Relaxed structures from a DFT study of a regular Zn-O bond near the interface of amorphous Al2O3 on amorphous InGaZn4O7

They can include metastable forms and reference structures, such as a clean host or a free molecule. Learned potentials proposed many of the starting structures, and made any amorphous part.

A reaction's end (Al52Ga11H2In11O156Zn44), relaxed in r2SCAN:
276
Lattice="11 0 0 0 11 0 0 0 25.5228" pbc="T T T"
O 2.17 0.322 0.001
Al 3.614 1.351 0.058
Zn 3.563 4.398 0.053
Zn 0.545 1.329 0.203
O 5.518 3.903 0.178
O 8.551 7.75 0.169
Al 10.672 4.58 0.357
Zn 2.237 6.968 0.392
Zn 10.505 7.906 0.446
Zn 5.081 8.632 0.38
Ga 6.634 0.496 0.519
O 6.992 9.726 0.582
In 7.55 5.81 0.667
O 3.203 8.844 0.8
Zn 8.614 2.294 1.43
O 6.002 7.194 1.431
O 2.986 5.598 1.45
O 3.955 1.865 1.715
O 10.421 1.549 1.837
O 6.87 1.356 2.128
O 7.761 3.974 2.071
O 10.847 4.467 2.148
O 0.873 7.598 2.101
In 7.745 8.446 2.12
In 5.703 3.191 2.281
Zn 4.459 6.513 2.391
Zn 1.35 5.693 2.594
O 8.686 6.592 2.565
Zn 2.367 8.891 2.641
Zn 10.723 10.886 2.798
O 9.543 9.355 2.951
Ga 3.053 0.945 3.064
O 1.674 10.671 3.05
Zn 0.335 2.767 3.169
O 4.869 4.872 3.33
Zn 10.484 7.675 3.539
In 8.949 4.81 3.642
O 3.799 7.901 3.632
O 6.955 9.576 3.655
O 2.161 2.424 3.813
O 4.404 10.974 3.833
Zn 6.311 0.616 3.861
O 5.495 2.51 4.385
O 1.957 5.449 4.454
Zn 5.278 8.934 4.453
Ga 8.651 10.007 4.603
O 10.205 3.35 4.712
In 3.436 3.829 4.676
O 10.288 0.155 4.793
Zn 5.743 5.74 4.839
O 0.927 8.363 4.86
O 9.965 6.287 5.038
Zn 2.609 7.286 5.082
Zn 1.025 10.31 5.21
O 7.57 5.006 5.277
O 7.678 0.432 5.358
O 6.356 7.371 5.579
Zn 4.306 0.501 5.713
In 0.387 4.803 5.754
O 8.929 8.624 5.789
Zn 9.449 1.569 5.912
Ga 8.132 6.85 5.916
O 4.655 4.65 6.106
O 2.449 0.222 6.183
In 6.464 3.229 6.181
O 5.095 9.747 6.212
In 10.756 7.928 6.612
O 1.855 3.562 6.661
O 3.272 7.718 6.834
Zn 6.669 10.789 6.921
O 5.416 1.45 7.03
Zn 1.547 1.636 7.029
O 8.227 2.469 7.139
Zn 5.363 8.148 7.262
O 0.6 6.141 7.428
Zn 2.817 9.583 7.408
O 0.771 9.488 7.473
O 10.732 1.475 7.594
O 8.765 6.88 7.731
Zn 4.708 5.119 7.984
O 6.278 4.039 8.211
Zn 2.372 6.771 8.223
O 6.793 9.613 8.447
Zn 9.743 2.861 8.547
Ga 2.01 3.827 8.519
Zn 4.268 1.169 8.571
O 5.6 6.76 8.555
Zn 0.052 10.835 8.647
Zn 7.046 2.348 8.776
O 2.604 2.115 8.9
Zn 7.321 5.613 8.867
Zn 10.274 5.7 8.937
O 3.872 10.281 8.899
O 3.148 5.109 9.14
In 8.383 8.485 9.165
O 8.823 4.456 9.346
O 0.434 3.988 9.421
O 9.522 10.139 9.714
O 2.37 7.709 9.844
O 5.719 1.435 9.909
O 8.603 2.03 10.079
Zn 5.705 10.22 10.066
O 10.439 7.132 10.228
O 1.179 10.976 10.259
O 7.532 7.049 10.412
Zn 5.529 7.271 10.423
In 2.848 9.591 10.66
Ga 8.566 0.368 10.846
In 2.163 1.703 10.974
Ga 1.079 7.258 11.048
Ga 8.471 3.655 11.118
Zn 3.478 5.143 11.231
O 4.769 8.84 11.247
Ga 5.441 2.534 11.34
O 6.652 3.938 11.351
Zn 0.452 4.391 11.378
Zn 10.807 9.977 11.416
O 7.135 10.428 11.381
O 3.735 3.216 11.587
O 3.588 0.334 11.678
Zn 8.981 6.877 11.713
O 9.648 4.916 11.842
O 1.726 5.777 12.042
O 4.939 6.164 11.993
O 1.195 8.804 12.027
O 9.774 0.373 12.226
O 0.728 2.642 12.165
O 9.332 8.603 12.559
Zn 6.484 5.332 12.78
O 8.497 2.61 12.884
Zn 4.691 7.904 13.031
Zn 7.722 9.574 13.011
O 5.659 1.688 13.094
Al 4.3 0.466 13.242
Ga 10.215 1.894 13.196
O 8.042 6.184 13.618
Zn 10.858 8.502 13.66
Zn 9.71 5.225 13.796
O 2.991 7.614 13.95
Zn 4.322 3.308 13.998
O 3.192 1.564 14.095
Ga 7.145 2.439 14.109
Zn 1.509 2.788 14.115
Al 2.028 6.119 14.069
O 6.415 8.32 14.091
O 2.702 4.412 14.23
O 0.212 6.58 14.211
O 4.343 9.956 14.19
O 6.195 4.077 14.345
O 0.35 1.169 14.418
O 10.517 3.642 14.43
O 7.215 10.688 14.591
H 2.897 0.963 14.887
Al 7.634 7.302 14.949
O 0.977 9.364 14.868
Al 2.762 9.08 15.02
Al 5.829 9.753 15.223
O 2.496 10.877 15.745
Al 0.511 10.954 15.66
O 7.817 1.918 15.759
O 9.127 7.795 15.809
O 9.721 10.415 15.925
Al 8.172 0.204 15.96
Al 5.93 4.827 16.036
O 4.341 5.636 16
O 1.817 6.003 16.005
Al 0.162 6.74 16.043
O 4.473 3.145 16.068
Al 10.747 3.77 16.15
Al 2.959 4.386 16.166
O 6.802 6.42 16.198
O 1.477 3.212 16.285
H 2.927 0.052 16.589
O 5.273 0.158 16.559
O 10.109 5.418 16.594
O 3.169 8.361 16.617
O 6.422 8.939 16.694
O 7.377 4.181 16.994
Al 9.755 8.982 16.954
Al 4.797 1.785 17.123
O 0.312 8.146 17.172
O 0.53 0.638 17.272
O 9.792 2.933 17.295
Al 3.485 6.502 17.366
Al 7.929 2.531 17.533
Al 1.495 1.991 17.617
Al 8.575 5.353 17.574
O 7.722 0.096 17.71
Al 6.416 7.475 17.774
O 3.202 1.484 17.921
O 3.072 4.708 17.939
Al 1.914 8.604 17.882
Al 6.084 10.272 17.966
O 6.112 2.375 18.189
O 5.016 6.562 18.402
O 7.772 6.609 18.551
O 2.437 7.162 18.664
O 9.441 9.451 18.657
O 2.211 10.044 18.822
O 1.057 2.991 18.984
O 8.733 1.937 19.138
Al 10.149 3.096 19.149
O 9.161 4.609 19.145
O 5.951 8.841 19.061
Al 8.944 0.171 19.225
O 5.084 0.168 19.323
Al 3.321 0.341 19.282
Al 2.492 4.211 19.503
Al 5.718 3.113 19.725
Al 9.978 8.522 20.047
O 3.915 3.089 20.105
O 6.43 4.707 20.056
O 1.114 5.317 20.102
Al 5.167 5.948 20.052
O 0.713 8.425 20.139
Al 8.147 5.655 20.167
O 10.659 0.271 20.283
Al 2.005 6.967 20.358
Al 1.155 10.158 20.424
O 9.303 7.021 20.469
O 3.561 5.571 20.646
Al 5.027 8.655 20.565
O 7.753 10.812 20.552
O 2.429 0.419 20.803
Al 6.107 0.358 20.865
O 10.492 3.043 20.987
O 3.298 8.346 20.99
O 5.898 2.082 21.151
O 5.843 7.166 21.174
Al 0.55 4.367 21.442
O 9.521 9.197 21.65
Al 10.727 1.438 21.693
O 5.285 9.998 21.656
Al 4.245 2.632 21.852
O 8.36 5.563 22.038
O 2.171 3.766 22.059
O 1.827 6.653 22.162
Al 9.024 7.313 22.196
Al 8.398 10.488 22.227
O 0.942 10.069 22.372
O 9.222 1.129 22.543
Al 3.278 5.338 22.52
Al 2.337 0.316 22.597
O 3.949 1.149 22.776
O 4.701 4.082 22.824
Al 2.967 8.076 22.766
O 6.824 0.327 22.995
O 1.057 1.616 22.955
O 10.777 4.828 22.985
O 7.619 7.952 23
Al 5.967 7.222 23.076
O 4.206 6.831 23.164
Al 8.944 4.588 23.348
O 10.428 7.501 23.29
O 7.542 3.383 23.403
Al 10.606 9.318 23.385
Al 5.06 10.571 23.389
O 3.248 9.85 23.503
Al 7.885 1.663 23.561
Al 0.81 6.362 23.677
Al 1.64 3.267 23.79
O 8.953 9.95 23.903
Al 6.031 4.222 24.003
O 2.274 5.094 24.105
O 5.742 8.871 24.095
O 6.529 5.886 24.207
O 1.935 7.868 24.25
Al 7.689 8.89 24.557
O 3.02 2.74 24.772
Al 2.114 9.571 25.031
O 5.041 0.418 25.09
O 0.389 3.161 25.12
O 9.063 4.731 25.134
O 0.288 9.545 25.102
O 8.005 1.476 25.286
O 0.332 6.149 25.445

A reaction's end (Al52Ga11H2In11O156Zn44), relaxed in r2SCAN:
276
Lattice="11 0 0 0 11 0 0 0 25.5228" pbc="T T T"
O 2.196 0.317 0.032
Al 3.638 1.349 0.068
Zn 3.612 4.389 0.076
Zn 0.561 1.32 0.192
O 5.554 3.898 0.186
O 8.585 7.771 0.186
Zn 2.327 6.911 0.285
Al 10.696 4.592 0.364
Zn 5.102 8.643 0.372
Ga 6.662 0.511 0.527
Zn 10.546 7.909 0.467
O 7.026 9.744 0.594
In 7.578 5.833 0.664
O 3.217 8.818 0.784
Zn 8.635 2.313 1.429
O 6.018 7.213 1.435
O 3.01 5.609 1.455
O 3.983 1.87 1.724
O 10.438 1.563 1.833
O 6.896 1.368 2.138
O 7.782 3.99 2.069
O 0.854 7.617 2.117
In 7.755 8.461 2.129
O 10.862 4.487 2.154
In 5.729 3.203 2.286
Zn 4.476 6.533 2.396
Zn 1.361 5.732 2.573
O 8.687 6.605 2.578
Zn 2.367 8.881 2.606
Zn 10.71 10.899 2.778
O 9.545 9.368 2.971
O 1.678 10.673 3.043
Ga 3.061 0.954 3.056
Zn 0.34 2.788 3.168
O 4.88 4.884 3.329
In 8.95 4.826 3.649
Zn 10.483 7.686 3.552
O 3.796 7.916 3.634
O 6.958 9.592 3.664
O 2.165 2.428 3.811
O 4.403 10.987 3.843
Zn 6.312 0.628 3.865
O 5.508 2.521 4.383
O 1.952 5.471 4.448
Zn 5.277 8.95 4.451
Ga 8.654 10.025 4.613
O 10.207 3.372 4.713
In 3.43 3.851 4.66
O 10.291 0.178 4.787
Zn 5.743 5.758 4.842
O 0.93 8.39 4.88
O 9.956 6.318 5.051
Zn 2.611 7.303 5.086
Zn 1.058 10.344 5.109
O 7.569 5.023 5.285
O 7.678 0.445 5.372
O 6.353 7.388 5.584
Zn 4.287 0.506 5.722
In 0.383 4.833 5.754
O 8.922 8.653 5.818
Zn 9.44 1.582 5.913
Ga 8.131 6.87 5.923
O 4.644 4.665 6.097
O 2.422 0.217 6.181
In 6.455 3.246 6.175
O 5.08 9.756 6.211
In 10.757 7.972 6.619
O 1.832 3.571 6.652
O 3.261 7.72 6.849
Zn 6.652 10.797 6.919
O 5.399 1.462 7.036
Zn 1.516 1.641 7.011
O 8.213 2.488 7.14
Zn 5.34 8.158 7.263
O 0.573 6.167 7.438
Zn 2.786 9.587 7.41
O 10.706 1.48 7.599
O 0.778 9.446 7.589
O 8.735 6.894 7.748
Zn 4.683 5.124 7.978
O 6.254 4.044 8.206
Zn 2.336 6.796 8.241
Zn 9.712 2.881 8.539
Ga 1.988 3.823 8.511
O 6.755 9.631 8.453
Zn 4.236 1.168 8.568
O 5.589 6.764 8.552
Zn 0.043 10.857 8.659
Zn 6.996 2.339 8.761
Zn 7.296 5.631 8.845
O 2.559 2.099 8.875
Zn 10.244 5.741 8.936
O 3.843 10.281 8.902
O 3.115 5.12 9.118
In 8.336 8.504 9.164
O 8.796 4.489 9.345
O 0.402 3.997 9.403
O 9.496 10.147 9.712
O 5.692 1.412 9.911
O 2.358 7.688 9.894
O 8.561 2.055 10.065
Zn 5.675 10.237 10.089
O 10.412 7.127 10.286
O 1.147 10.981 10.291
O 7.518 7.072 10.434
Zn 5.516 7.271 10.418
In 2.821 9.59 10.657
Ga 8.543 0.394 10.833
In 2.158 1.701 10.975
Ga 8.396 3.694 11.082
Ga 1.054 7.264 11.09
Zn 3.452 5.142 11.203
Ga 5.392 2.507 11.346
O 6.58 3.936 11.329
Zn 0.407 4.407 11.338
O 4.752 8.836 11.251
Zn 10.73 9.94 11.386
O 7.143 10.416 11.373
O 3.685 3.21 11.456
O 3.56 0.297 11.689
Zn 8.951 6.923 11.758
O 9.608 4.89 11.867
O 1.69 5.762 12.048
O 4.918 6.146 11.974
O 1.153 8.822 12.062
O 9.79 0.451 12.182
O 0.692 2.658 12.17
O 9.338 8.66 12.626
Zn 6.441 5.295 12.792
O 8.378 2.629 12.86
Zn 4.706 7.863 13
Zn 7.678 9.593 13.027
O 5.591 1.657 13.103
Ga 10.112 2.038 13.107
Al 4.138 0.51 13.306
O 7.999 6.205 13.603
H 0.628 0.397 13.702
Zn 10.897 8.572 13.725
Zn 9.672 5.227 13.811
O 2.983 7.571 13.895
O 3.05 1.667 13.969
Zn 4.283 3.24 14.035
Al 1.995 6.099 14.034
Ga 7.067 2.393 14.125
Zn 1.518 2.86 14.062
O 6.339 8.353 14.095
O 2.715 4.447 14.197
O 0.177 6.618 14.184
O 0.21 1.017 14.32
O 4.194 10.022 14.328
O 10.465 3.565 14.413
O 6.154 4.055 14.354
O 7.15 10.706 14.588
Al 7.576 7.317 14.948
O 1.115 9.542 14.866
Al 2.798 8.96 14.981
H 2.597 0.94 15.305
Al 5.764 9.792 15.274
O 7.808 1.9 15.747
O 9.098 7.748 15.799
O 9.672 10.319 15.846
Al 0.424 10.958 15.836
Al 8.145 0.18 15.95
Al 5.906 4.823 16.04
O 4.311 5.622 15.992
O 1.773 5.987 15.953
Al 0.136 6.728 16.022
O 2.152 0.535 16.089
O 4.421 3.106 16.075
Al 10.739 3.746 16.15
Al 2.923 4.375 16.127
O 1.438 3.169 16.206
O 6.727 6.429 16.166
O 5.274 0.14 16.596
O 10.106 5.399 16.55
O 3.156 8.381 16.604
O 6.461 8.937 16.691
O 7.33 4.173 17.007
Al 9.694 8.93 16.958
O 0.311 8.171 17.099
Al 4.736 1.753 17.155
O 9.682 3.014 17.264
O 0.135 0.676 17.417
Al 1.544 1.745 17.446
Al 3.516 6.458 17.396
Al 7.881 2.5 17.539
Al 8.621 5.242 17.597
O 7.743 0.1 17.702
Al 6.445 7.441 17.765
O 3.038 4.704 17.889
Al 1.904 8.601 17.886
Al 6.113 10.256 17.992
O 3.238 1.592 18.112
O 6.084 2.357 18.203
O 5.044 6.523 18.411
O 7.816 6.557 18.505
O 2.453 7.155 18.646
O 9.427 9.415 18.652
O 1.035 2.887 18.802
O 2.168 10.079 18.783
O 8.746 1.932 19.134
Al 10.185 3.042 19.105
O 5.987 8.8 19.056
Al 9.014 0.174 19.194
O 9.223 4.588 19.182
O 5.104 0.109 19.345
Al 3.341 0.305 19.294
Al 2.402 4.006 19.326
Al 5.692 3.135 19.728
O 3.898 3.191 20.121
O 6.463 4.708 20.07
O 1.227 5.204 20.079
Al 5.215 5.965 20.09
O 0.735 8.404 20.102
Al 9.999 8.517 20.05
Al 8.184 5.638 20.167
O 10.674 0.233 20.304
Al 2.124 6.879 20.355
Al 1.174 10.128 20.428
O 9.299 7.026 20.464
O 7.783 10.831 20.537
Al 5.067 8.674 20.577
O 3.636 5.695 20.739
O 2.453 0.383 20.817
Al 6.135 0.38 20.877
O 10.609 2.998 20.942
O 3.322 8.382 20.979
O 5.846 2.095 21.143
O 5.896 7.195 21.2
Al 0.64 4.32 21.451
Al 10.765 1.414 21.696
O 9.535 9.189 21.654
O 5.32 10.012 21.673
Al 4.184 2.683 21.868
O 8.397 5.558 22.044
O 2.25 3.726 22.121
O 1.831 6.646 22.153
Al 9.031 7.314 22.195
Al 8.428 10.507 22.209
O 0.967 10.043 22.38
O 9.25 1.148 22.539
Al 3.332 5.372 22.548
Al 2.36 0.308 22.607
Al 2.97 8.106 22.746
O 3.949 1.174 22.795
O 4.733 4.107 22.849
O 6.849 0.358 22.982
O 1.075 1.597 22.983
O 10.828 4.797 22.973
O 7.649 7.946 23.034
Al 5.987 7.25 23.097
O 4.219 6.888 23.204
Al 8.988 4.586 23.347
O 10.433 7.492 23.292
O 7.578 3.393 23.41
Al 10.62 9.31 23.39
Al 5.085 10.596 23.393
O 3.272 9.863 23.514
Al 7.917 1.673 23.564
Al 0.817 6.366 23.661
Al 1.666 3.268 23.823
O 8.974 9.97 23.895
Al 6.067 4.23 24.011
O 2.313 5.123 24.128
O 5.78 8.905 24.105
O 6.537 5.901 24.228
O 1.926 7.89 24.223
Al 7.722 8.909 24.567
O 3.034 2.747 24.809
Al 2.126 9.572 25.032
O 5.07 0.431 25.097
O 0.408 3.166 25.137
O 9.094 4.75 25.132
O 0.3 9.559 25.111
O 8.033 1.485 25.29
O 0.365 6.154 25.442

A reaction's end (Al52Ga11H2In11O156Zn44), relaxed in HSE06:
276
Lattice="11 0 0 0 11 0 0 0 25.5228" pbc="T T T"
Al 3.618 1.343 0.032
Zn 3.563 4.38 0.043
Zn 0.555 1.337 0.186
O 5.512 3.876 0.166
O 8.56 7.757 0.172
Al 10.688 4.582 0.331
Zn 2.238 6.973 0.369
Zn 10.517 7.902 0.424
Zn 5.091 8.636 0.375
Ga 6.645 0.498 0.498
O 7.002 9.728 0.571
In 7.579 5.826 0.664
O 3.202 8.84 0.773
Zn 8.618 2.304 1.411
O 2.998 5.608 1.425
O 6.019 7.201 1.423
O 3.956 1.869 1.684
O 10.433 1.563 1.824
O 6.875 1.367 2.099
O 7.774 3.992 2.057
O 10.87 4.478 2.113
O 0.873 7.6 2.087
In 7.751 8.454 2.11
In 5.722 3.201 2.261
Zn 4.465 6.522 2.374
Zn 1.364 5.698 2.571
O 8.68 6.597 2.555
Zn 2.366 8.902 2.612
Zn 10.707 10.903 2.784
O 9.538 9.363 2.947
Ga 3.057 0.966 3.036
O 1.676 10.691 3.029
Zn 0.339 2.799 3.158
O 4.879 4.881 3.308
Zn 10.489 7.692 3.528
In 8.948 4.829 3.637
O 3.799 7.914 3.614
O 6.963 9.584 3.634
O 4.41 0.015 3.813
Zn 6.32 0.647 3.849
O 2.187 2.455 3.787
O 5.557 2.547 4.348
O 1.957 5.461 4.444
Zn 5.288 8.945 4.432
In 3.445 3.864 4.631
Ga 8.64 10.009 4.597
O 10.221 3.411 4.685
O 10.268 0.166 4.779
Zn 5.759 5.73 4.839
O 0.934 8.384 4.845
O 9.969 6.313 5.031
Zn 2.615 7.301 5.07
Zn 1.02 10.335 5.148
O 7.585 5.027 5.27
O 7.669 0.422 5.365
O 6.357 7.379 5.565
Zn 4.266 0.506 5.69
In 0.391 4.836 5.75
O 8.934 8.632 5.785
Ga 8.132 6.865 5.908
Zn 9.427 1.532 5.956
O 2.407 0.246 6.148
O 4.641 4.647 6.078
In 6.463 3.228 6.173
O 5.058 9.75 6.181
In 10.76 7.948 6.581
O 1.806 3.588 6.685
O 3.253 7.705 6.841
Zn 6.605 10.823 6.914
O 5.369 1.482 6.973
Zn 1.532 1.659 7.035
O 8.224 2.493 7.14
Zn 5.34 8.156 7.24
Zn 2.815 9.599 7.33
O 0.555 6.174 7.432
O 0.783 9.455 7.484
O 10.72 1.45 7.617
O 8.731 6.91 7.734
Zn 4.691 5.144 7.962
O 6.275 4.083 8.158
Zn 2.319 6.808 8.25
O 6.756 9.663 8.446
Ga 1.994 3.827 8.541
O 5.606 6.78 8.544
Zn 4.283 1.227 8.566
Zn 9.759 2.87 8.572
Zn 0.085 10.808 8.649
Zn 7.072 2.453 8.816
Zn 7.327 5.644 8.828
O 3.893 10.314 8.797
O 2.568 2.104 8.892
Zn 10.253 5.733 8.978
O 3.122 5.136 9.11
In 8.309 8.525 9.119
O 0.41 4.011 9.424
O 8.792 4.473 9.372
O 9.529 10.109 9.691
O 5.784 1.436 9.852
O 2.364 7.743 9.892
O 8.637 2.048 10.092
Zn 5.733 10.322 10.12
O 10.488 7.104 10.326
O 1.24 10.896 10.263
O 7.556 7.102 10.412
Zn 5.551 7.28 10.409
In 2.947 9.642 10.522
Ga 8.612 0.384 10.833
In 2.196 1.645 11
Ga 8.42 3.653 11.14
Ga 1.129 7.244 11.12
Zn 3.507 5.081 11.235
O 4.767 8.849 11.233
Ga 5.366 2.325 11.417
O 6.599 3.806 11.389
Zn 0.422 4.376 11.388
Zn 10.724 9.849 11.358
O 7.215 10.41 11.373
O 3.908 0.459 11.541
O 3.707 3.178 11.463
Zn 8.981 6.918 11.74
O 9.615 4.893 11.875
O 4.963 6.145 11.951
O 1.732 5.744 12.077
O 1.126 8.766 12.142
O 9.869 0.399 12.152
O 0.761 2.635 12.172
O 9.355 8.636 12.659
H 1.692 10.028 12.741
Zn 6.465 5.242 12.773
O 8.497 2.584 12.922
Zn 4.709 7.844 12.985
Zn 7.697 9.576 13.033
O 2.008 10.941 12.991
Ga 10.227 1.936 13.134
O 5.628 1.639 13.187
Al 3.87 0.45 13.334
H 1.304 0.368 13.577
O 8.005 6.207 13.614
Zn 9.66 5.215 13.822
Zn 10.886 8.505 13.794
O 2.989 7.539 13.902
Al 2.017 6.063 14.049
Ga 7.112 2.381 14.117
Zn 1.585 2.786 14.149
Zn 4.374 3.229 14.078
O 6.32 8.317 14.105
O 3.193 1.733 14.248
O 2.774 4.451 14.255
O 0.217 6.605 14.268
O 0.287 1.116 14.389
O 10.563 3.652 14.422
O 6.224 4.066 14.372
O 4.172 9.969 14.361
O 7.201 10.618 14.633
Al 7.558 7.301 14.957
Al 2.818 8.892 15.005
O 1.138 9.511 15.004
Al 5.752 9.772 15.253
Al 0.32 10.962 15.666
O 7.794 1.87 15.794
O 9.034 7.843 15.808
Al 8.076 0.159 16.024
O 4.367 5.696 16.038
O 1.843 6.004 16.018
O 9.674 10.417 16.029
Al 10.769 3.766 16.144
Al 5.909 4.769 16.069
Al 0.208 6.678 16.093
O 4.594 3.245 16.18
Al 3.001 4.428 16.161
O 6.845 6.365 16.246
O 1.504 3.262 16.274
O 5.315 0.157 16.569
O 10.089 5.404 16.585
O 3.159 8.387 16.641
O 6.317 8.889 16.703
O 7.389 4.145 17.004
Al 9.697 8.926 16.999
O 0.864 0.579 17.122
Al 4.838 1.779 17.123
O 0.283 8.124 17.154
O 9.849 2.867 17.264
Al 3.506 6.486 17.424
Al 7.955 2.527 17.538
Al 8.531 5.365 17.546
Al 1.622 2.022 17.559
Al 6.41 7.451 17.802
O 7.7 10.989 17.763
O 3.075 4.717 17.948
Al 1.888 8.612 17.882
O 3.28 1.525 17.95
Al 6.05 10.227 17.987
O 6.161 2.324 18.223
O 5.02 6.553 18.454
O 7.781 6.603 18.576
O 2.419 7.167 18.659
O 9.458 9.418 18.69
O 2.192 10.027 18.842
O 1.089 2.957 18.946
O 8.779 1.888 19.095
Al 10.186 3.067 19.115
O 9.163 4.573 19.102
O 5.979 8.809 19.091
O 5.066 0.113 19.335
Al 8.918 0.127 19.25
Al 3.311 0.325 19.252
Al 2.511 4.191 19.506
Al 5.735 3.093 19.73
O 3.941 3.105 20.116
O 6.45 4.686 20.063
O 1.134 5.291 20.092
Al 5.188 5.925 20.092
Al 9.999 8.497 20.077
Al 8.179 5.622 20.159
O 0.727 8.406 20.152
O 10.66 0.244 20.272
Al 2.026 6.947 20.359
Al 1.165 10.143 20.431
O 9.332 6.989 20.478
Al 5.042 8.632 20.581
O 7.744 10.801 20.573
O 3.57 5.569 20.654
O 2.435 0.412 20.791
Al 6.091 0.334 20.861
O 10.519 3.019 20.951
O 3.314 8.324 20.989
O 5.898 2.057 21.152
O 5.853 7.147 21.203
Al 0.564 4.346 21.43
Al 10.737 1.417 21.675
O 9.515 9.181 21.655
O 5.297 9.977 21.669
Al 4.254 2.625 21.853
O 2.183 3.753 22.048
O 8.367 5.542 22.03
O 1.837 6.635 22.153
Al 9.024 7.289 22.199
Al 8.4 10.48 22.236
O 0.941 10.071 22.364
O 9.229 1.121 22.531
Al 3.282 5.325 22.519
Al 2.344 0.314 22.582
O 3.953 1.14 22.772
O 4.712 4.072 22.826
Al 2.982 8.059 22.758
O 1.062 1.611 22.933
O 6.834 0.315 23.007
O 10.781 4.808 22.965
O 7.63 7.926 23.016
Al 5.974 7.207 23.092
O 4.212 6.815 23.173
Al 8.952 4.579 23.344
O 10.436 7.487 23.276
O 7.553 3.375 23.404
Al 10.612 9.302 23.372
Al 5.067 10.558 23.388
Al 7.894 1.655 23.549
O 3.254 9.841 23.486
Al 0.819 6.35 23.658
Al 1.641 3.261 23.77
O 8.962 9.94 23.898
Al 6.041 4.211 24.008
O 2.273 5.082 24.09
O 5.752 8.859 24.092
O 6.538 5.871 24.221
O 1.938 7.864 24.223
Al 7.696 8.885 24.555
O 3.01 2.729 24.757
Al 2.118 9.567 25.002
O 5.046 0.405 25.082
O 0.388 3.16 25.093
O 9.075 4.739 25.123
O 0.297 9.534 25.08
O 8.018 1.471 25.271
O 0.343 6.149 25.421
O 2.173 0.316 25.498
